Relaxed structures from a DFT study of interstitial O in Ga2O3 (C2/m); at a 3-fold site of O

They can include metastable forms, forms that only their symmetry keeps from distorting, and reference structures, such as a clean host or a free molecule. Many lattices were held, and may come from another functional. Learned potentials proposed many of the starting structures, and made any amorphous part.

A supercell with the defect (32 Ga and 49 O atoms, charge +1, net moment 1 μB), relaxed in r2SCAN:
81
Lattice="-7.5171 -1.5199 5.6388 -6.1283 7.5996 -0.0022 -4.7395 -7.5996 -5.6432" pbc="T T T"
O -8.822 -3.039 -5.31
Ga -6.943 -6.101 -4.596
Ga -6.947 -3.079 -4.604
O -5.036 -6.083 -4.282
O -11.167 -1.531 -4.28
Ga -4.061 -4.546 -4.01
Ga -10.165 -3.051 -4.013
Ga -10.185 -0.011 -3.981
O -7.32 -4.581 -3.455
O -7.3 -1.567 -3.457
O -7.319 -7.61 -3.429
O -7.319 0.979 -3.043
O -9.631 -6.081 -2.173
O -9.709 -3.014 -2.232
O -3.511 -1.544 -2.215
O -9.732 0.016 -2.203
O -9.802 3.031 -2.213
Ga -6.799 -4.547 -1.709
Ga -12.942 -3.047 -1.695
Ga -6.842 -1.535 -1.681
Ga -12.998 -0.004 -1.653
O -11.956 -4.562 -1.407
O -5.826 -3.033 -1.384
O -11.993 -1.513 -1.355
O -5.786 3.04 -1.378
O -5.743 -0.098 -1.295
O -12.011 1.51 -1.34
Ga -6.634 1.461 -1.196
Ga -10.068 -4.52 -1.08
Ga -10.071 -1.504 -1.053
Ga -3.845 -0.033 -1.055
Ga -10.067 -7.594 -1.022
Ga -3.922 -3.04 -1.038
Ga -10.097 1.518 -1.035
O -8.155 -4.479 -0.419
O -14.294 -3.072 -0.403
O -8.17 -1.476 -0.364
O -8.155 4.518 -0.375
O -14.296 0.01 -0.25
O -2.007 -0.007 -0.344
O -8.193 1.519 -0.281
O -10.238 -6.031 0.315
O -10.224 -3.008 0.329
O -4.091 1.511 0.348
O -10.24 3.03 0.349
O -16.334 -1.506 0.374
O -4.058 -1.538 0.361
O -10.247 0.013 0.358
Ga -14.42 -1.656 0.924
Ga -14.43 1.699 0.869
Ga -8.322 -2.953 1.024
Ga -8.324 6.068 1.044
Ga -8.366 0.023 1.095
Ga -8.354 3.041 1.072
O -12.555 -4.541 1.345
O -6.413 -3.001 1.367
O -12.569 -1.523 1.406
O -6.42 0.033 1.379
O -12.598 1.527 1.409
O -6.413 3.01 1.36
Ga -11.533 -3.039 1.661
Ga -5.404 -1.49 1.661
Ga -11.573 0.01 1.667
Ga -5.372 1.521 1.715
Ga -11.574 3.057 1.652
O -8.674 -4.464 2.151
O -8.711 -1.488 2.217
O -8.732 1.534 2.235
O -8.7 4.559 2.193
O -15.15 0.751 2.48
O -11.075 -0.011 3.433
O -11.068 3.039 3.413
O -11.068 6.097 3.448
Ga -14.364 3.014 3.929
Ga -8.197 -1.533 3.978
Ga -8.212 1.513 3.986
O -7.213 -0.004 4.262
O -13.353 4.535 4.253
Ga -11.394 1.524 4.578
Ga -11.457 4.544 4.559
O -9.541 1.509 5.289

A supercell with the defect (32 Ga and 49 O atoms, charge +1, net moment 1 μB), relaxed in HSE06:
81
Lattice="-7.5171 -1.5199 5.6388 -6.1283 7.5996 -0.0022 -4.7395 -7.5996 -5.6432" pbc="T T T"
O -8.821 -3.038 -5.301
Ga -6.941 -6.102 -4.594
Ga -6.947 -3.082 -4.599
O -5.03 -6.082 -4.285
O -11.162 -1.528 -4.288
Ga -4.065 -4.546 -4.002
Ga -10.172 -3.049 -4.016
Ga -10.19 -0.009 -3.98
O -7.297 -4.583 -3.454
O -7.276 -1.567 -3.457
O -7.297 -7.611 -3.427
O -7.306 0.992 -3.048
O -9.659 -6.08 -2.17
O -9.735 -3.016 -2.234
O -3.537 -1.543 -2.22
O -9.755 0.016 -2.201
O -9.817 3.031 -2.209
Ga -6.792 -4.546 -1.708
Ga -12.936 -3.046 -1.694
Ga -6.838 -1.534 -1.678
Ga -12.988 -0.005 -1.654
O -11.963 -4.561 -1.399
O -5.833 -3.031 -1.379
O -11.997 -1.515 -1.353
O -5.796 3.036 -1.371
O -5.749 -0.093 -1.293
O -12.017 1.511 -1.339
Ga -6.624 1.46 -1.156
Ga -10.074 -4.518 -1.079
Ga -10.072 -1.504 -1.054
Ga -3.848 -0.035 -1.06
Ga -10.072 -7.594 -1.02
Ga -3.925 -3.044 -1.044
Ga -10.102 1.521 -1.04
O -8.158 -4.482 -0.432
O -14.297 -3.068 -0.416
O -8.171 -1.48 -0.371
O -2.013 -0.005 -0.355
O -8.158 4.519 -0.385
O -14.296 0.008 -0.265
O -8.193 1.517 -0.278
O -10.235 -6.032 0.329
O -10.221 -3.007 0.34
O -16.331 -1.504 0.385
O -4.055 -1.538 0.368
O -10.245 0.014 0.368
O -4.092 1.512 0.359
O -10.237 3.028 0.36
Ga -14.415 -1.666 0.913
Ga -14.422 1.708 0.853
Ga -8.318 -2.95 1.032
Ga -8.322 6.068 1.043
Ga -8.368 0.026 1.103
Ga -8.356 3.042 1.077
O -12.551 -4.544 1.341
O -6.406 -3 1.361
O -12.566 -1.523 1.397
O -6.412 0.037 1.371
O -12.592 1.527 1.398
O -6.408 3.01 1.355
Ga -11.581 3.057 1.648
Ga -11.542 -3.04 1.656
Ga -5.408 -1.489 1.655
Ga -11.58 0.009 1.663
Ga -5.376 1.523 1.719
O -8.643 -4.465 2.149
O -8.685 -1.484 2.221
O -8.708 1.535 2.243
O -8.675 4.56 2.194
O -15.115 0.731 2.46
O -11.101 -0.011 3.43
O -11.095 3.038 3.411
O -11.097 6.098 3.445
Ga -14.361 3.013 3.929
Ga -8.191 -1.531 3.984
Ga -8.206 1.515 3.994
O -7.218 -0.003 4.27
O -13.36 4.535 4.257
Ga -11.398 1.524 4.576
Ga -11.463 4.543 4.553
O -9.546 1.51 5.281

A supercell with the defect (32 Ga and 49 O atoms, charge +1, net moment 1 μB), relaxed in PBEsol:
81
Lattice="-7.5171 -1.5199 5.6388 -6.1283 7.5996 -0.0022 -4.7395 -7.5996 -5.6432" pbc="T T T"
O -8.822 -3.038 -5.31
Ga -6.943 -6.101 -4.592
Ga -6.946 -3.077 -4.599
O -5.034 -6.083 -4.282
O -11.164 -1.531 -4.279
Ga -10.163 -3.051 -4.012
Ga -10.185 -0.01 -3.981
O -7.326 -4.58 -3.454
O -7.306 -1.565 -3.454
O -7.325 -7.611 -3.429
O -7.332 0.988 -3.036
O -9.624 -6.08 -2.178
O -9.703 -3.015 -2.232
O -3.504 -1.545 -2.216
O -9.726 0.015 -2.203
O -9.8 3.028 -2.215
Ga -6.8 -4.55 -1.708
Ga -12.945 -3.046 -1.695
Ga -6.839 -1.537 -1.68
Ga -12.998 -0.005 -1.654
O -11.96 -4.561 -1.409
O -5.826 -3.037 -1.385
O -11.995 -1.514 -1.354
O -5.785 3.036 -1.38
O -5.742 -0.1 -1.294
O -12.012 1.508 -1.341
Ga -6.634 1.458 -1.198
Ga -10.07 -4.521 -1.085
Ga -10.072 -1.506 -1.054
Ga -3.842 -0.031 -1.06
Ga -10.069 -7.592 -1.029
Ga -3.921 -3.039 -1.038
Ga -10.099 1.515 -1.035
O -8.155 -4.48 -0.417
O -14.294 -3.068 -0.4
O -8.168 -1.477 -0.364
O -8.154 4.516 -0.375
O -14.297 0.011 -0.251
O -2.005 -0.008 -0.344
O -8.192 1.519 -0.276
O -10.243 -6.029 0.304
O -10.224 -3.008 0.33
O -4.09 1.511 0.346
O -10.24 3.029 0.346
O -16.337 -1.505 0.371
O -4.056 -1.539 0.36
O -10.246 0.011 0.357
Ga -14.424 -1.65 0.932
Ga -14.432 1.696 0.874
Ga -8.318 -2.953 1.027
Ga -8.321 6.067 1.046
Ga -8.364 0.024 1.1
Ga -8.352 3.04 1.077
O -12.552 -4.54 1.346
O -6.408 -3.001 1.366
O -12.568 -1.521 1.409
O -6.416 0.032 1.378
O -12.595 1.528 1.408
O -6.41 3.012 1.36
Ga -11.578 -6.067 1.623
Ga -11.535 -3.037 1.662
Ga -5.401 -1.49 1.661
Ga -11.574 0.011 1.667
Ga -5.373 1.521 1.712
Ga -11.574 3.057 1.653
O -8.679 -4.462 2.153
O -8.716 -1.489 2.217
O -8.739 1.533 2.237
O -8.707 4.559 2.193
O -15.17 0.77 2.481
O -11.066 -0.01 3.43
O -11.061 3.04 3.413
O -11.062 6.098 3.447
Ga -14.362 3.007 3.928
Ga -8.195 -1.535 3.977
Ga -8.211 1.513 3.986
O -7.215 -0.005 4.258
O -13.355 4.532 4.253
Ga -11.393 1.524 4.575
Ga -11.458 4.546 4.557
O -9.54 1.51 5.291

A supercell with the defect (32 Ga and 49 O atoms, charge +1, net moment 1 μB), relaxed in RPBE:
81
Lattice="-7.5171 -1.5199 5.6388 -6.1283 7.5996 -0.0022 -4.7395 -7.5996 -5.6432" pbc="T T T"
O -8.83 -3.039 -5.324
Ga -6.953 -6.101 -4.587
Ga -6.956 -3.076 -4.594
O -5.044 -6.085 -4.274
O -11.173 -1.537 -4.266
Ga -10.156 -3.055 -4.012
Ga -10.185 -0.014 -3.983
O -7.36 -1.567 -3.451
O -7.374 -7.613 -3.427
O -7.377 -4.581 -3.45
O -7.35 0.972 -3.018
O -9.568 -6.082 -2.175
O -9.654 -3.013 -2.24
O -3.453 -1.549 -2.221
O -9.695 0.014 -2.212
O -9.785 3.033 -2.221
Ga -6.805 -4.549 -1.714
Ga -12.948 -3.049 -1.699
Ga -6.852 -1.533 -1.687
Ga -13.014 -0.007 -1.658
O -11.947 -4.564 -1.43
O -5.825 -3.031 -1.397
O -11.994 -1.513 -1.365
O -5.77 3.044 -1.397
O -5.728 -0.104 -1.31
O -12.014 1.505 -1.35
Ga -6.612 1.462 -1.174
Ga -10.056 -4.519 -1.091
Ga -10.068 -1.505 -1.063
Ga -3.828 -0.032 -1.071
Ga -10.059 -7.594 -1.03
Ga -3.919 -3.036 -1.042
Ga -10.096 1.515 -1.045
O -8.143 -4.473 -0.403
O -14.283 -3.073 -0.389
O -8.162 -1.468 -0.354
O -8.145 4.513 -0.363
O -1.992 -0.009 -0.334
O -8.187 1.522 -0.276
O -14.287 0.009 -0.231
O -10.249 -6.033 0.3
O -10.234 -3.009 0.315
O -4.065 -1.539 0.349
O -10.26 0.012 0.344
O -4.103 1.51 0.33
O -10.251 3.03 0.334
O -16.346 -1.507 0.36
Ga -14.427 -1.65 0.941
Ga -14.438 1.695 0.889
Ga -8.325 -2.952 1.031
Ga -8.375 0.024 1.103
Ga -8.362 3.04 1.083
Ga -8.33 6.063 1.052
O -12.561 -4.536 1.352
O -6.416 -2.996 1.383
O -12.572 -1.524 1.429
O -6.422 0.036 1.387
O -12.602 1.532 1.428
O -6.415 3.007 1.367
Ga -11.58 -6.065 1.62
Ga -11.524 -3.038 1.667
Ga -5.394 -1.485 1.665
Ga -11.572 0.012 1.67
Ga -5.359 1.521 1.724
Ga -11.568 3.061 1.656
O -8.73 -4.458 2.158
O -8.764 -1.488 2.221
O -8.786 1.533 2.24
O -8.756 4.558 2.199
O -15.185 0.763 2.51
O -11.016 -0.009 3.423
O -11.008 3.045 3.405
O -11.011 6.101 3.443
Ga -14.37 3.008 3.925
Ga -8.198 -1.537 3.97
Ga -8.214 1.512 3.979
O -7.204 -0.007 4.239
O -13.347 4.531 4.242
Ga -11.447 4.548 4.549
Ga -11.378 1.528 4.564
O -9.526 1.507 5.301
